Relaxed structures from a DFT study of interstitial Mg at the 90° Shockley partial in Si (Fd-3m)

They can include metastable forms and reference structures, such as a clean host or a free molecule. Learned potentials proposed many of the starting structures, and made any amorphous part.

The defect in the dipole's cell (MgSi576, charge +2), relaxed in r2SCAN:
577
Lattice="18.8602 -18.9094 0.0129 21.0645 18.9094 -0.0214 0 0 15.3992" pbc="T T T"
Si 19.649 -16.149 0.018
Si 21.837 -15.348 0.018
Si 15.079 -12.993 0.014
Si 21.744 -12.991 0.012
Si 17.301 -12.202 0.015
Si 23.93 -12.163 0.01
Si 10.554 -9.862 0.016
Si 17.265 -9.838 0.011
Si 23.903 -9.821 0.006
Si 19.491 -9.056 0.009
Si 19.516 -6.696 0.009
Si 28.353 -5.98 0.011
Si 8.265 -5.883 0.009
Si 15.073 -5.897 0.003
Si 21.744 -5.91 0.006
Si 21.833 -3.553 0.006
Si 28.407 -3.629 0.043
Si 15.169 -3.531 0.002
Si 3.688 -2.757 0.019
Si 17.442 -2.757 0.002
Si 24.068 -2.773 0.001
Si 17.734 -0.407 0.009
Si 1.092 0.398 0.029
Si 20.255 2.75 0.002
Si 34.031 2.713 0.014
Si 7.344 2.789 -0.001
Si 13.746 2.894 0.013
Si 29.339 3.436 0.046
Si 15.955 3.604 0.004
Si 22.502 3.551 0.002
Si 36.242 3.553 0.004
Si 29.365 5.837 0.02
Si 16.019 5.939 0.007
Si 22.617 5.908 0.001
Si 31.616 6.644 0
Si 18.229 6.71 0.001
Si 24.86 6.685 0.004
Si 18.255 9.055 0.003
Si 24.897 9.051 0.002
Si 13.856 9.818 0.024
Si 20.461 9.849 -0.003
Si 27.133 9.83 0.013
Si 20.431 12.204 -0.004
Si 27.109 12.206 0
Si 16.036 12.927 -0.01
Si 22.639 12.995 -0.006
Si 22.546 15.353 -0.007
Si 18.123 16.131 -0.01
Si 3.357 -0.399 0.08
Si 7.635 0.427 0.07
Si 13.842 12.151 0.058
Si 30.705 -2.934 0.178
Si 13.35 0.612 0.26
Si 31.321 -0.625 0.736
Si 11.137 0.615 1.252
Si 33.494 -0.611 1.715
Si 11.723 -3.425 1.803
Si 10.581 2.866 1.757
Si 16.335 -16.143 1.943
Si 18.536 -15.343 1.944
Si 18.43 -12.987 1.938
Si 25.029 -12.96 1.921
Si 13.906 -12.254 1.938
Si 20.638 -12.198 1.935
Si 13.897 -9.861 1.929
Si 20.601 -9.843 1.931
Si 27.192 -9.822 1.906
Si 16.138 -9.063 1.938
Si 29.411 -9.103 1.923
Si 9.436 -9.04 1.942
Si 22.81 -9.046 1.932
Si 29.414 -6.78 1.94
Si 16.168 -6.687 1.939
Si 22.833 -6.696 1.929
Si 9.44 -6.636 1.929
Si 18.414 -5.91 1.936
Si 25.051 -5.918 1.926
Si 11.692 -5.824 1.867
Si 25.133 -3.566 1.922
Si 4.841 -3.535 1.948
Si 18.513 -3.546 1.938
Si 33.792 -2.919 1.942
Si 20.763 -2.754 1.93
Si 14.059 -2.702 1.906
Si 21.028 -0.402 1.911
Si 27.558 -0.407 1.916
Si 23.293 0.402 1.871
Si 37.722 0.407 1.916
Si 23.612 2.748 1.915
Si 4.082 2.76 1.932
Si 16.967 2.755 1.934
Si 32.75 3.386 1.932
Si 19.192 3.548 1.931
Si 25.903 3.503 1.917
Si 6.233 3.607 1.903
Si 12.715 3.728 1.918
Si 32.729 5.804 1.921
Si 19.299 5.902 1.927
Si 25.989 5.879 1.918
Si 12.739 6.036 1.928
Si 14.954 6.736 1.932
Si 21.522 6.7 1.926
Si 8.348 6.764 1.859
Si 28.272 9.032 1.936
Si 14.961 9.063 1.945
Si 21.56 9.059 1.925
Si 17.16 9.842 1.929
Si 23.784 9.849 1.924
Si 17.131 12.184 1.931
Si 23.762 12.213 1.923
Si 19.32 12.986 1.923
Si 25.985 13.008 1.925
Si 19.225 15.336 1.917
Si 21.408 16.144 1.916
Si 21.093 18.502 1.926
Si 31.612 -6.028 2.027
Si 27.354 -2.791 1.961
Si 7.064 -2.706 1.955
Si 14.53 -0.374 2.006
Si 4.486 0.414 2
Si 16.746 0.402 1.958
Si 30.399 2.646 2.025
Si 28.253 6.632 1.959
Si 6.798 -0.34 2.105
Si 31.617 -3.704 2.158
Si 29.83 0.329 2.323
Si 11.235 -0.343 3.459
Si 34.303 0.36 3.736
Si 9.472 3.681 3.692
Si 26.093 -9.075 3.837
Si 12.782 -9.031 3.846
Si 26.093 -6.748 3.85
Si 12.796 -6.631 3.823
Si 21.847 -3.553 3.847
Si 24.076 -2.762 3.847
Si 10.663 -2.65 3.751
Si 24.279 -0.408 3.819
Si 36.603 -0.418 3.799
Si 1.111 0.406 3.847
Si 26.484 0.408 3.814
Si 34.001 2.72 3.837
Si 13.687 2.782 3.824
Si 22.519 3.546 3.843
Si 36.227 3.54 3.838
Si 22.629 5.909 3.845
Si 9.454 6.006 3.761
Si 24.875 6.688 3.842
Si 11.646 6.77 3.849
Si 24.915 9.064 3.843
Si 20.422 12.194 3.849
Si 27.153 12.253 3.845
Si 22.628 12.986 3.846
Si 22.528 15.342 3.841
Si 18.13 16.144 3.845
Si 19.655 -16.146 3.869
Si 21.84 -15.342 3.869
Si 15.074 -13.005 3.859
Si 21.739 -12.993 3.861
Si 17.298 -12.211 3.861
Si 23.932 -12.197 3.855
Si 10.553 -9.869 3.862
Si 23.893 -9.854 3.853
Si 17.268 -9.847 3.857
Si 19.493 -9.061 3.856
Si 19.522 -6.702 3.854
Si 28.307 -6.045 3.852
Si 15.057 -5.871 3.862
Si 21.747 -5.908 3.853
Si 8.328 -5.803 3.862
Si 28.336 -3.737 3.87
Si 34.844 -3.624 3.902
Si 15.127 -3.494 3.867
Si 8.316 -3.389 3.852
Si 3.663 -2.766 3.864
Si 17.42 -2.744 3.864
Si 3.342 -0.406 3.869
Si 17.718 -0.394 3.919
Si 13.431 0.425 3.897
Si 19.987 0.399 3.871
Si 20.269 2.749 3.851
Si 26.989 2.725 3.875
Si 7.299 2.892 3.854
Si 15.903 3.554 3.854
Si 29.364 5.823 3.91
Si 15.996 5.905 3.857
Si 31.615 6.636 3.854
Si 18.21 6.687 3.85
Si 18.244 9.037 3.85
Si 11.644 9.09 3.858
Si 13.863 9.808 3.878
Si 20.45 9.838 3.851
Si 27.155 9.861 3.853
Si 13.856 12.129 3.92
Si 16.034 12.944 3.867
Si 29.333 3.42 3.977
Si 30.465 -2.874 4.053
Si 7.707 0.602 4.121
Si 29.906 -0.626 4.541
Si 9.911 0.606 5.121
Si 27.693 -0.622 5.518
Si 10.449 2.85 5.625
Si 11.713 -3.435 5.737
Si 33.421 -0.438 5.734
Si 37.718 0.4 5.719
Si 8.361 6.745 5.711
Si 21.119 18.509 5.748
Si 16.311 -16.152 5.79
Si 18.518 -15.354 5.793
Si 18.42 -12.996 5.789
Si 25.027 -12.946 5.794
Si 13.949 -12.203 5.784
Si 20.629 -12.209 5.787
Si 20.591 -9.854 5.784
Si 13.92 -9.828 5.769
Si 27.198 -9.832 5.757
Si 22.799 -9.063 5.777
Si 29.402 -9.068 5.791
Si 9.435 -9.047 5.788
Si 16.156 -9.047 5.78
Si 16.183 -6.681 5.776
Si 22.816 -6.718 5.779
Si 29.401 -6.745 5.8
Si 9.439 -6.645 5.784
Si 31.607 -6.009 5.846
Si 18.428 -5.907 5.778
Si 25.027 -5.949 5.774
Si 11.685 -5.832 5.761
Si 4.826 -3.552 5.779
Si 25.085 -3.615 5.777
Si 18.532 -3.549 5.775
Si 27.292 -2.901 5.769
Si 20.782 -2.752 5.775
Si 33.714 -2.798 5.792
Si 7.034 -2.709 5.769
Si 14.02 -2.696 5.816
Si 21.059 -0.403 5.785
Si 4.323 0.407 5.821
Si 16.584 0.407 5.841
Si 23.296 0.409 5.77
Si 16.954 2.749 5.781
Si 4.085 2.771 5.782
Si 23.598 2.757 5.776
Si 19.188 3.541 5.773
Si 25.869 3.539 5.781
Si 32.867 3.516 5.791
Si 6.241 3.628 5.798
Si 12.661 3.583 5.751
Si 12.707 5.928 5.759
Si 19.297 5.899 5.774
Si 25.975 5.903 5.776
Si 32.791 5.888 5.776
Si 14.919 6.693 5.783
Si 21.524 6.691 5.77
Si 28.234 6.664 5.806
Si 14.944 9.032 5.801
Si 21.56 9.051 5.772
Si 28.265 9.05 5.784
Si 17.151 9.812 5.777
Si 23.785 9.837 5.769
Si 17.133 12.152 5.779
Si 23.758 12.201 5.767
Si 19.316 12.985 5.773
Si 25.979 12.993 5.769
Si 19.23 15.342 5.773
Si 21.416 16.147 5.769
Si 31.592 -3.687 5.914
Si 6.531 -0.375 5.881
Si 14.263 -0.335 5.943
Si 30.645 2.685 5.889
Si 31.237 0.379 6.175
Si 9.818 -0.375 7.306
Si 26.768 0.344 7.52
Si 10.413 -2.682 7.594
Si 24.446 -0.412 7.633
Si 34.526 0.375 7.615
Si 9.468 3.674 7.584
Si 9.445 5.996 7.638
Si 19.648 -16.149 7.719
Si 21.836 -15.348 7.718
Si 15.079 -12.993 7.714
Si 21.743 -12.992 7.712
Si 17.3 -12.201 7.715
Si 23.928 -12.164 7.71
Si 10.555 -9.861 7.716
Si 17.266 -9.836 7.711
Si 23.902 -9.823 7.705
Si 12.791 -9.051 7.696
Si 19.492 -9.053 7.709
Si 26.109 -9.043 7.682
Si 12.818 -6.666 7.673
Si 19.52 -6.693 7.708
Si 26.129 -6.703 7.696
Si 8.265 -5.883 7.708
Si 15.074 -5.897 7.703
Si 21.748 -5.904 7.704
Si 28.34 -5.935 7.718
Si 28.388 -3.59 7.728
Si 34.819 -3.638 7.691
Si 8.19 -3.51 7.696
Si 15.17 -3.531 7.701
Si 21.849 -3.546 7.705
Si 3.689 -2.757 7.719
Si 17.444 -2.757 7.701
Si 24.083 -2.753 7.696
Si 17.733 -0.408 7.706
Si 36.734 -0.413 7.668
Si 1.092 0.398 7.734
Si 19.968 0.4 7.685
Si 20.257 2.749 7.701
Si 27.028 2.702 7.66
Si 34.026 2.709 7.716
Si 7.344 2.789 7.699
Si 13.746 2.894 7.712
Si 29.335 3.439 7.741
Si 22.505 3.549 7.699
Si 15.955 3.604 7.703
Si 36.236 3.553 7.706
Si 29.368 5.835 7.719
Si 16.019 5.938 7.706
Si 22.618 5.907 7.7
Si 31.615 6.648 7.699
Si 11.649 6.738 7.679
Si 18.229 6.709 7.7
Si 24.861 6.687 7.701
Si 11.648 9.061 7.687
Si 18.255 9.054 7.704
Si 24.897 9.052 7.7
Si 13.853 9.821 7.724
Si 20.462 9.849 7.697
Si 27.134 9.828 7.711
Si 20.432 12.204 7.697
Si 27.11 12.204 7.699
Si 16.028 12.937 7.691
Si 22.639 12.995 7.694
Si 22.547 15.353 7.694
Si 18.114 16.133 7.692
Si 3.357 -0.399 7.782
Si 7.635 0.426 7.769
Si 13.834 12.155 7.759
Si 30.599 -2.854 7.864
Si 13.349 0.612 7.959
Si 31.143 -0.612 8.363
Si 11.137 0.615 8.951
Si 33.345 -0.606 9.369
Si 11.723 -3.424 9.503
Si 23.293 0.397 9.542
Si 10.581 2.866 9.456
Si 16.332 -16.145 9.642
Si 18.533 -15.344 9.644
Si 18.429 -12.988 9.637
Si 25.028 -12.962 9.62
Si 13.905 -12.252 9.637
Si 20.636 -12.199 9.635
Si 13.898 -9.86 9.628
Si 20.601 -9.843 9.63
Si 27.19 -9.824 9.602
Si 16.138 -9.062 9.637
Si 29.407 -9.1 9.622
Si 9.437 -9.039 9.641
Si 22.809 -9.046 9.631
Si 29.405 -6.78 9.625
Si 16.169 -6.687 9.639
Si 22.834 -6.696 9.628
Si 9.44 -6.635 9.628
Si 18.415 -5.909 9.634
Si 25.049 -5.915 9.62
Si 11.692 -5.823 9.567
Si 25.137 -3.563 9.621
Si 4.842 -3.536 9.648
Si 18.517 -3.546 9.637
Si 33.755 -2.895 9.631
Si 20.768 -2.753 9.626
Si 14.06 -2.702 9.604
Si 21.029 -0.401 9.603
Si 27.615 -0.432 9.555
Si 37.715 0.404 9.618
Si 23.615 2.745 9.612
Si 4.082 2.759 9.632
Si 16.967 2.755 9.633
Si 32.745 3.391 9.631
Si 19.192 3.547 9.628
Si 25.906 3.508 9.599
Si 6.232 3.606 9.602
Si 12.715 3.728 9.617
Si 32.728 5.806 9.62
Si 19.3 5.901 9.626
Si 25.989 5.882 9.614
Si 12.739 6.035 9.626
Si 14.954 6.735 9.631
Si 21.522 6.7 9.624
Si 8.346 6.763 9.558
Si 28.273 9.033 9.636
Si 14.961 9.061 9.641
Si 21.561 9.059 9.624
Si 17.159 9.844 9.627
Si 23.785 9.848 9.623
Si 17.129 12.186 9.625
Si 23.763 12.212 9.622
Si 19.318 12.987 9.622
Si 25.986 13.008 9.624
Si 19.223 15.337 9.614
Si 21.407 16.143 9.616
Si 21.088 18.501 9.628
Si 31.597 -6.016 9.722
Si 27.35 -2.788 9.65
Si 7.064 -2.707 9.655
Si 14.529 -0.374 9.705
Si 4.488 0.413 9.7
Si 16.746 0.402 9.655
Si 30.395 2.659 9.727
Si 28.254 6.633 9.656
Si 31.583 -3.69 9.79
Si 6.8 -0.34 9.805
Si 29.801 0.36 10.005
Si 11.236 -0.343 11.158
Si 34.255 0.338 11.383
Si 26.436 0.442 11.362
Si 9.472 3.681 11.392
Si 26.092 -9.076 11.534
Si 12.782 -9.03 11.545
Si 26.092 -6.749 11.543
Si 12.796 -6.631 11.522
Si 28.307 -6.049 11.545
Si 21.845 -3.554 11.549
Si 24.074 -2.764 11.541
Si 10.664 -2.649 11.451
Si 24.252 -0.407 11.504
Si 36.574 -0.42 11.489
Si 1.113 0.405 11.544
Si 20.269 2.749 11.55
Si 33.995 2.705 11.529
Si 13.687 2.782 11.523
Si 22.518 3.546 11.537
Si 36.22 3.533 11.536
Si 22.629 5.909 11.543
Si 9.454 6.005 11.46
Si 18.211 6.687 11.549
Si 24.875 6.69 11.538
Si 11.646 6.768 11.548
Si 18.244 9.036 11.548
Si 24.914 9.065 11.543
Si 20.45 9.838 11.549
Si 20.422 12.193 11.546
Si 27.153 12.253 11.545
Si 22.628 12.985 11.545
Si 22.528 15.341 11.54
Si 18.123 16.145 11.538
Si 19.655 -16.146 11.568
Si 21.84 -15.343 11.568
Si 15.07 -13.01 11.557
Si 21.739 -12.993 11.56
Si 17.295 -12.214 11.56
Si 23.932 -12.197 11.554
Si 10.553 -9.867 11.562
Si 23.892 -9.855 11.551
Si 17.266 -9.85 11.557
Si 19.492 -9.063 11.555
Si 19.521 -6.703 11.553
Si 15.057 -5.87 11.561
Si 21.745 -5.909 11.551
Si 8.328 -5.803 11.562
Si 28.334 -3.74 11.552
Si 34.836 -3.619 11.572
Si 15.128 -3.494 11.566
Si 8.316 -3.389 11.552
Si 3.663 -2.767 11.563
Si 17.42 -2.744 11.562
Si 3.344 -0.407 11.568
Si 17.717 -0.394 11.617
Si 13.432 0.425 11.597
Si 19.985 0.399 11.563
Si 26.985 2.74 11.565
Si 7.299 2.891 11.554
Si 15.903 3.553 11.553
Si 29.362 5.831 11.614
Si 15.996 5.904 11.556
Si 31.615 6.638 11.553
Si 11.645 9.087 11.552
Si 13.863 9.806 11.573
Si 27.155 9.861 11.553
Si 13.856 12.127 11.6
Si 16.032 12.948 11.559
Si 30.463 -2.871 11.726
Si 29.33 3.432 11.673
Si 7.709 0.602 11.821
Si 29.89 -0.618 12.224
Si 9.912 0.606 12.821
Si 27.545 -0.618 13.077
Si 10.449 2.85 13.325
Si 11.713 -3.435 13.436
Si 33.434 -0.46 13.419
Si 37.714 0.398 13.399
Si 8.361 6.743 13.41
Si 21.117 18.509 13.441
Si 16.311 -16.154 13.485
Si 18.518 -15.355 13.491
Si 18.419 -12.998 13.488
Si 25.027 -12.947 13.493
Si 13.948 -12.206 13.482
Si 20.628 -12.21 13.486
Si 20.589 -9.855 13.483
Si 13.919 -9.83 13.469
Si 27.197 -9.834 13.454
Si 22.798 -9.066 13.476
Si 29.404 -9.079 13.489
Si 9.435 -9.046 13.488
Si 16.155 -9.049 13.479
Si 29.411 -6.757 13.481
Si 16.182 -6.682 13.475
Si 22.811 -6.721 13.478
Si 9.439 -6.645 13.484
Si 25.024 -5.958 13.468
Si 31.617 -6.028 13.536
Si 18.426 -5.908 13.477
Si 11.686 -5.832 13.461
Si 4.826 -3.552 13.479
Si 25.069 -3.625 13.48
Si 18.528 -3.55 13.475
Si 27.284 -2.922 13.457
Si 20.777 -2.754 13.473
Si 33.73 -2.816 13.483
Si 7.034 -2.709 13.469
Si 14.02 -2.696 13.515
Si 21.046 -0.403 13.482
Si 4.325 0.407 13.52
Si 16.586 0.407 13.541
Si 23.278 0.416 13.455
Si 16.954 2.749 13.48
Si 4.085 2.771 13.481
Si 23.59 2.762 13.475
Si 19.188 3.541 13.472
Si 25.861 3.544 13.471
Si 32.872 3.513 13.486
Si 6.241 3.628 13.498
Si 12.662 3.582 13.451
Si 12.708 5.927 13.458
Si 19.297 5.899 13.473
Si 25.973 5.908 13.475
Si 32.789 5.887 13.474
Si 14.919 6.692 13.482
Si 21.523 6.691 13.47
Si 28.231 6.669 13.507
Si 14.944 9.032 13.497
Si 21.56 9.051 13.471
Si 28.263 9.054 13.486
Si 17.151 9.811 13.474
Si 23.785 9.836 13.47
Si 17.134 12.152 13.469
Si 23.757 12.2 13.467
Si 19.316 12.985 13.47
Si 25.978 12.993 13.468
Si 19.229 15.341 13.464
Si 21.415 16.146 13.466
Si 31.608 -3.708 13.567
Si 6.532 -0.375 13.581
Si 14.265 -0.335 13.643
Si 30.642 2.691 13.588
Si 31.254 0.382 13.88
Si 9.818 -0.374 15.006
Mg 29.012 -0.939 15.123
Si 26.656 0.382 15.224
Si 10.413 -2.682 15.294
Si 24.375 -0.43 15.336
Si 34.548 0.382 15.289
Si 9.469 3.673 15.284
Si 9.446 5.996 15.338
Si 12.79 -9.053 15.396
Si 26.114 -9.045 15.382
Si 12.818 -6.667 15.373
Si 26.122 -6.703 15.396
Si 34.831 -3.649 15.385
Si 8.19 -3.51 15.396
Si 36.753 -0.414 15.358
Si 19.97 0.401 15.389
Si 27.019 2.729 15.36
Si 11.65 6.735 15.379
Si 11.65 9.058 15.387
